Relaxed structures from a DFT study of the step SiH2Cl2(g) → SiH2Cl* + Cl* (at the two atoms of one dimer (bare Si and bare Sn)) on otherwise H-covered Si(001)-2×1

They can include metastable forms, forms that only their symmetry keeps from distorting, and reference structures, such as a clean host or a free molecule. Many lattices were held, and may come from another functional. Learned potentials proposed many of the starting structures, and made any amorphous part.

A slab (2 Cl, 48 H, 112 Si and 1 Sn atoms), relaxed in r2SCAN+rVV10 with the first 64 atoms held:
163
Lattice="15.3748 0 0 0 15.3748 0 0 0 23" pbc="T T F"
H 1.922 0.789 4.75
H 5.766 0.789 4.75
H 9.609 0.789 4.75
H 13.453 0.789 4.75
H 1.922 3.055 4.75
H 5.766 3.055 4.75
H 9.609 3.055 4.75
H 13.453 3.055 4.75
H 1.922 4.633 4.75
H 5.766 4.633 4.75
H 9.609 4.633 4.75
H 13.453 4.633 4.75
H 1.922 6.899 4.75
H 5.766 6.899 4.75
H 9.609 6.899 4.75
H 13.453 6.899 4.75
H 1.922 8.476 4.75
H 5.766 8.476 4.75
H 9.609 8.476 4.75
H 13.453 8.476 4.75
H 1.922 10.742 4.75
H 5.766 10.742 4.75
H 9.609 10.742 4.75
H 13.453 10.742 4.75
H 1.922 12.32 4.75
H 5.766 12.32 4.75
H 9.609 12.32 4.75
H 13.453 12.32 4.75
H 1.922 14.586 4.75
H 5.766 14.586 4.75
H 9.609 14.586 4.75
H 13.453 14.586 4.75
Si 1.922 1.922 5.718
Si 5.766 1.922 5.718
Si 9.609 1.922 5.718
Si 13.453 1.922 5.718
Si 1.922 5.766 5.718
Si 5.766 5.766 5.718
Si 9.609 5.766 5.718
Si 13.453 5.766 5.718
Si 1.922 9.609 5.718
Si 5.766 9.609 5.718
Si 9.609 9.609 5.718
Si 13.453 9.609 5.718
Si 1.922 13.453 5.718
Si 5.766 13.453 5.718
Si 9.609 13.453 5.718
Si 13.453 13.453 5.718
Si 0 1.922 7.077
Si 3.844 1.922 7.077
Si 7.687 1.922 7.077
Si 11.531 1.922 7.077
Si 0 5.766 7.077
Si 3.844 5.766 7.077
Si 7.687 5.766 7.077
Si 11.531 5.766 7.077
Si 0 9.609 7.077
Si 3.844 9.609 7.077
Si 7.687 9.609 7.077
Si 11.531 9.609 7.077
Si 0 13.453 7.077
Si 3.844 13.453 7.077
Si 7.687 13.453 7.077
Si 11.531 13.453 7.077
Si 3.876 0 8.433
Si 7.651 0 8.43
Si 11.564 0 8.432
Si 15.344 0 8.431
Si 3.873 3.842 8.43
Si 7.654 3.844 8.433
Si 11.559 3.845 8.436
Si 15.345 3.841 8.429
Si 3.878 7.687 8.433
Si 7.661 7.688 8.44
Si 11.565 7.687 8.435
Si 15.342 7.688 8.436
Si 3.874 11.533 8.429
Si 7.656 11.53 8.434
Si 11.56 11.53 8.436
Si 15.346 11.533 8.429
Si 1.922 0 9.706
Si 9.605 0 9.699
Si 1.921 3.843 9.706
Si 9.603 3.85 9.714
Si 1.924 7.687 9.707
Si 9.618 7.686 9.72
Si 1.923 11.532 9.706
Si 9.606 11.522 9.717
Si 5.765 0.001 9.874
Si 13.456 0 9.87
Si 5.76 3.838 9.866
Si 13.458 3.837 9.864
Si 5.768 7.687 9.875
Si 13.452 7.687 9.88
Si 5.761 11.537 9.866
Si 13.459 11.539 9.864
Si 1.921 1.922 11.021
Si 9.604 1.919 11.015
Si 1.925 5.765 11.021
Si 9.615 5.771 11.043
Si 1.928 9.61 11.019
Si 9.621 9.6 11.047
Si 1.922 13.453 11.02
Si 9.606 13.456 11.015
Si 5.764 1.922 11.275
Si 13.455 1.919 11.271
Si 5.756 5.754 11.265
Si 13.468 5.751 11.265
Si 5.757 9.62 11.263
Si 13.472 9.624 11.265
Si 5.763 13.454 11.273
Si 13.456 13.457 11.272
Si 0.11 1.922 12.514
Si 3.733 1.922 12.513
Si 7.796 1.923 12.513
Si 11.42 1.899 12.499
Si 7.777 5.746 12.512
Si 11.451 5.678 12.502
Si 0.115 5.763 12.513
Si 3.734 5.764 12.516
Si 0.118 9.613 12.511
Si 3.736 9.611 12.516
Si 7.777 9.627 12.508
Si 11.459 9.7 12.51
Si 0.11 13.454 12.514
Si 3.733 13.454 12.513
Si 7.796 13.456 12.51
Si 11.421 13.481 12.502
Si 0.719 0 13.732
Si 3.126 0 13.732
Si 8.403 0.001 13.731
Si 10.809 0.003 13.729
Si 0.719 3.842 13.734
Si 3.127 3.842 13.734
Si 8.411 3.836 13.744
Si 10.82 3.792 13.731
Si 0.721 7.688 13.726
Si 3.13 7.687 13.734
Si 0.721 11.533 13.732
Si 3.129 11.533 13.734
Si 8.406 11.54 13.737
Si 10.815 11.587 13.731
Si 8.226 7.688 13.751
Sn 10.852 7.688 13.989
H 0.184 -0.001 15.126
H 3.661 0 15.125
H 7.867 -0.001 15.124
H 11.353 0.002 15.119
H 0.181 3.845 15.126
H 3.663 3.842 15.127
H 7.875 3.833 15.135
H 11.372 3.796 15.117
H 0.186 7.69 15.12
H 3.655 7.688 15.13
H 0.183 11.529 15.125
H 3.664 11.534 15.127
H 7.872 11.542 15.129
H 11.354 11.577 15.123
Cl 7.213 7.696 15.569
Si 11.68 7.476 16.411
H 13.073 6.97 16.451
H 11.597 8.749 17.165
Cl 10.478 6.094 17.354

A slab (2 Cl, 48 H, 112 Si and 1 Sn atoms), relaxed in rev-vdW-DF2 with the first 64 atoms held:
163
Lattice="15.3748 0 0 0 15.3748 0 0 0 23" pbc="T T F"
H 1.922 0.789 4.75
H 5.766 0.789 4.75
H 9.609 0.789 4.75
H 13.453 0.789 4.75
H 1.922 3.055 4.75
H 5.766 3.055 4.75
H 9.609 3.055 4.75
H 13.453 3.055 4.75
H 1.922 4.633 4.75
H 5.766 4.633 4.75
H 9.609 4.633 4.75
H 13.453 4.633 4.75
H 1.922 6.899 4.75
H 5.766 6.899 4.75
H 9.609 6.899 4.75
H 13.453 6.899 4.75
H 1.922 8.476 4.75
H 5.766 8.476 4.75
H 9.609 8.476 4.75
H 13.453 8.476 4.75
H 1.922 10.742 4.75
H 5.766 10.742 4.75
H 9.609 10.742 4.75
H 13.453 10.742 4.75
H 1.922 12.32 4.75
H 5.766 12.32 4.75
H 9.609 12.32 4.75
H 13.453 12.32 4.75
H 1.922 14.586 4.75
H 5.766 14.586 4.75
H 9.609 14.586 4.75
H 13.453 14.586 4.75
Si 1.922 1.922 5.718
Si 5.766 1.922 5.718
Si 9.609 1.922 5.718
Si 13.453 1.922 5.718
Si 1.922 5.766 5.718
Si 5.766 5.766 5.718
Si 9.609 5.766 5.718
Si 13.453 5.766 5.718
Si 1.922 9.609 5.718
Si 5.766 9.609 5.718
Si 9.609 9.609 5.718
Si 13.453 9.609 5.718
Si 1.922 13.453 5.718
Si 5.766 13.453 5.718
Si 9.609 13.453 5.718
Si 13.453 13.453 5.718
Si 0 1.922 7.077
Si 3.844 1.922 7.077
Si 7.687 1.922 7.077
Si 11.531 1.922 7.077
Si 0 5.766 7.077
Si 3.844 5.766 7.077
Si 7.687 5.766 7.077
Si 11.531 5.766 7.077
Si 0 9.609 7.077
Si 3.844 9.609 7.077
Si 7.687 9.609 7.077
Si 11.531 9.609 7.077
Si 0 13.453 7.077
Si 3.844 13.453 7.077
Si 7.687 13.453 7.077
Si 11.531 13.453 7.077
Si 3.876 0 8.444
Si 7.651 0 8.441
Si 11.563 0 8.443
Si 15.344 0 8.442
Si 3.872 3.842 8.441
Si 7.653 3.844 8.444
Si 11.558 3.845 8.447
Si 15.346 3.841 8.44
Si 3.878 7.687 8.444
Si 11.565 7.687 8.446
Si 15.342 7.688 8.447
Si 3.873 11.533 8.44
Si 7.656 11.53 8.445
Si 11.559 11.53 8.447
Si 15.347 11.534 8.44
Si 7.662 7.688 8.451
Si 1.922 0 9.729
Si 9.604 -0.001 9.721
Si 1.921 3.843 9.729
Si 9.602 3.85 9.737
Si 1.924 7.687 9.729
Si 9.618 7.686 9.741
Si 1.923 11.532 9.728
Si 9.606 11.522 9.739
Si 5.764 0.001 9.893
Si 13.456 0 9.888
Si 5.759 3.837 9.885
Si 13.458 3.836 9.882
Si 5.768 7.686 9.894
Si 13.452 7.687 9.899
Si 5.76 11.538 9.884
Si 13.459 11.54 9.882
Si 9.603 1.918 11.049
Si 9.605 13.455 11.05
Si 1.921 1.922 11.054
Si 1.926 5.765 11.055
Si 9.616 5.77 11.077
Si 1.929 9.61 11.054
Si 9.621 9.6 11.079
Si 1.922 13.453 11.054
Si 5.764 1.922 11.302
Si 13.455 1.918 11.298
Si 13.47 5.75 11.292
Si 5.756 5.754 11.292
Si 5.756 9.62 11.29
Si 13.474 9.625 11.291
Si 5.763 13.454 11.301
Si 13.455 13.457 11.299
Si 11.422 1.897 12.54
Si 11.455 5.675 12.543
Si 7.774 9.629 12.547
Si 11.463 9.703 12.548
Si 11.423 13.482 12.543
Si 0.106 1.922 12.555
Si 3.736 1.922 12.554
Si 7.792 1.923 12.554
Si 7.774 5.743 12.552
Si 0.112 5.762 12.554
Si 3.738 5.764 12.558
Si 0.116 9.613 12.553
Si 3.74 9.61 12.558
Si 0.107 13.454 12.554
Si 3.736 13.454 12.554
Si 7.791 13.455 12.552
Si 0.714 0 13.785
Si 3.131 0 13.785
Si 8.397 0.001 13.785
Si 10.812 0.003 13.783
Si 0.714 3.842 13.788
Si 3.132 3.842 13.789
Si 8.406 3.834 13.798
Si 10.824 3.789 13.785
Si 0.718 7.688 13.781
Si 3.136 7.687 13.789
Si 8.225 7.688 13.795
Si 0.717 11.534 13.786
Si 3.134 11.533 13.788
Si 8.401 11.54 13.791
Si 10.819 11.588 13.784
Sn 10.864 7.689 14.041
H 0.167 -0.001 15.188
H 3.677 0 15.187
H 7.849 -0.001 15.187
H 11.368 0.003 15.182
H 0.164 3.844 15.189
H 3.679 3.841 15.191
H 7.859 3.832 15.199
H 11.388 3.792 15.179
H 0.169 7.689 15.183
H 3.673 7.688 15.194
H 0.166 11.529 15.187
H 3.681 11.535 15.19
H 7.856 11.54 15.193
H 11.37 11.575 15.185
Cl 7.187 7.7 15.622
H 13.12 7.004 16.515
Si 11.708 7.491 16.474
H 11.597 8.771 17.234
Cl 10.52 6.074 17.423

A slab (2 Cl, 48 H, 112 Si and 1 Sn atoms), relaxed in PBEsol with the first 64 atoms held:
163
Lattice="15.3748 0 0 0 15.3748 0 0 0 23" pbc="T T F"
H 1.922 0.789 4.75
H 5.766 0.789 4.75
H 9.609 0.789 4.75
H 13.453 0.789 4.75
H 1.922 3.055 4.75
H 5.766 3.055 4.75
H 9.609 3.055 4.75
H 13.453 3.055 4.75
H 1.922 4.633 4.75
H 5.766 4.633 4.75
H 9.609 4.633 4.75
H 13.453 4.633 4.75
H 1.922 6.899 4.75
H 5.766 6.899 4.75
H 9.609 6.899 4.75
H 13.453 6.899 4.75
H 1.922 8.476 4.75
H 5.766 8.476 4.75
H 9.609 8.476 4.75
H 13.453 8.476 4.75
H 1.922 10.742 4.75
H 5.766 10.742 4.75
H 9.609 10.742 4.75
H 13.453 10.742 4.75
H 1.922 12.32 4.75
H 5.766 12.32 4.75
H 9.609 12.32 4.75
H 13.453 12.32 4.75
H 1.922 14.586 4.75
H 5.766 14.586 4.75
H 9.609 14.586 4.75
H 13.453 14.586 4.75
Si 1.922 1.922 5.718
Si 5.766 1.922 5.718
Si 9.609 1.922 5.718
Si 13.453 1.922 5.718
Si 1.922 5.766 5.718
Si 5.766 5.766 5.718
Si 9.609 5.766 5.718
Si 13.453 5.766 5.718
Si 1.922 9.609 5.718
Si 5.766 9.609 5.718
Si 9.609 9.609 5.718
Si 13.453 9.609 5.718
Si 1.922 13.453 5.718
Si 5.766 13.453 5.718
Si 9.609 13.453 5.718
Si 13.453 13.453 5.718
Si 0 1.922 7.077
Si 3.844 1.922 7.077
Si 7.687 1.922 7.077
Si 11.531 1.922 7.077
Si 0 5.766 7.077
Si 3.844 5.766 7.077
Si 7.687 5.766 7.077
Si 11.531 5.766 7.077
Si 0 9.609 7.077
Si 3.844 9.609 7.077
Si 7.687 9.609 7.077
Si 11.531 9.609 7.077
Si 0 13.453 7.077
Si 3.844 13.453 7.077
Si 7.687 13.453 7.077
Si 11.531 13.453 7.077
Si 3.878 0 8.432
Si 7.649 0 8.429
Si 11.566 0 8.431
Si 15.342 0 8.43
Si 3.875 3.842 8.429
Si 7.653 3.844 8.433
Si 11.56 3.845 8.436
Si 15.343 3.842 8.428
Si 3.881 7.687 8.432
Si 7.659 7.687 8.438
Si 11.567 7.687 8.434
Si 15.34 7.687 8.435
Si 3.875 11.533 8.428
Si 7.653 11.531 8.433
Si 11.561 11.529 8.436
Si 15.343 11.533 8.428
Si 1.922 0 9.703
Si 9.605 0 9.695
Si 1.922 3.843 9.703
Si 9.604 3.854 9.716
Si 1.924 7.687 9.704
Si 9.617 7.686 9.716
Si 1.922 11.532 9.703
Si 9.604 11.522 9.714
Si 5.764 0 9.873
Si 13.457 0 9.869
Si 5.76 3.838 9.866
Si 13.457 3.837 9.865
Si 5.768 7.687 9.876
Si 13.452 7.687 9.88
Si 5.76 11.537 9.866
Si 13.458 11.539 9.864
Si 1.922 1.922 11.019
Si 9.605 1.919 11.014
Si 1.926 5.765 11.019
Si 9.618 5.776 11.05
Si 1.926 9.61 11.018
Si 9.616 9.599 11.045
Si 1.922 13.454 11.019
Si 9.606 13.456 11.014
Si 5.763 1.921 11.271
Si 13.456 1.918 11.269
Si 5.757 5.755 11.263
Si 13.47 5.752 11.265
Si 5.756 9.62 11.261
Si 13.471 9.624 11.262
Si 5.763 13.454 11.271
Si 13.457 13.457 11.269
Si 0.11 1.921 12.509
Si 3.734 1.922 12.509
Si 7.794 1.921 12.506
Si 11.422 1.897 12.496
Si 7.775 5.748 12.513
Si 11.456 5.678 12.509
Si 0.116 5.762 12.51
Si 3.736 5.764 12.511
Si 0.116 9.612 12.509
Si 3.735 9.611 12.511
Si 7.775 9.626 12.509
Si 11.455 9.694 12.501
Si 0.11 13.454 12.51
Si 3.734 13.454 12.51
Si 7.794 13.456 12.506
Si 11.422 13.48 12.498
Si 0.723 0.001 13.725
Si 3.123 0.001 13.724
Si 8.405 0.001 13.723
Si 10.804 0.001 13.722
Si 0.724 3.841 13.726
Si 3.124 3.842 13.726
Si 8.413 3.833 13.733
Si 10.814 3.788 13.727
Si 0.727 7.687 13.72
Si 3.128 7.688 13.726
Si 0.725 11.533 13.725
Si 3.124 11.533 13.726
Si 8.411 11.541 13.728
Si 10.811 11.583 13.719
Si 8.236 7.688 13.753
Sn 10.852 7.688 13.989
H 0.189 0 15.133
H 3.656 0.001 15.133
H 7.87 -0.001 15.131
H 11.346 0.002 15.127
H 0.188 3.843 15.134
H 3.658 3.842 15.134
H 7.878 3.828 15.14
H 11.355 3.794 15.132
H 0.189 7.687 15.129
H 3.658 7.689 15.135
H 0.188 11.53 15.133
H 3.658 11.534 15.134
H 7.879 11.544 15.137
H 11.349 11.571 15.127
Cl 7.257 7.695 15.596
Si 11.727 7.742 16.402
H 13.223 7.651 16.421
H 11.296 8.994 17.1
Cl 10.985 6.135 17.465
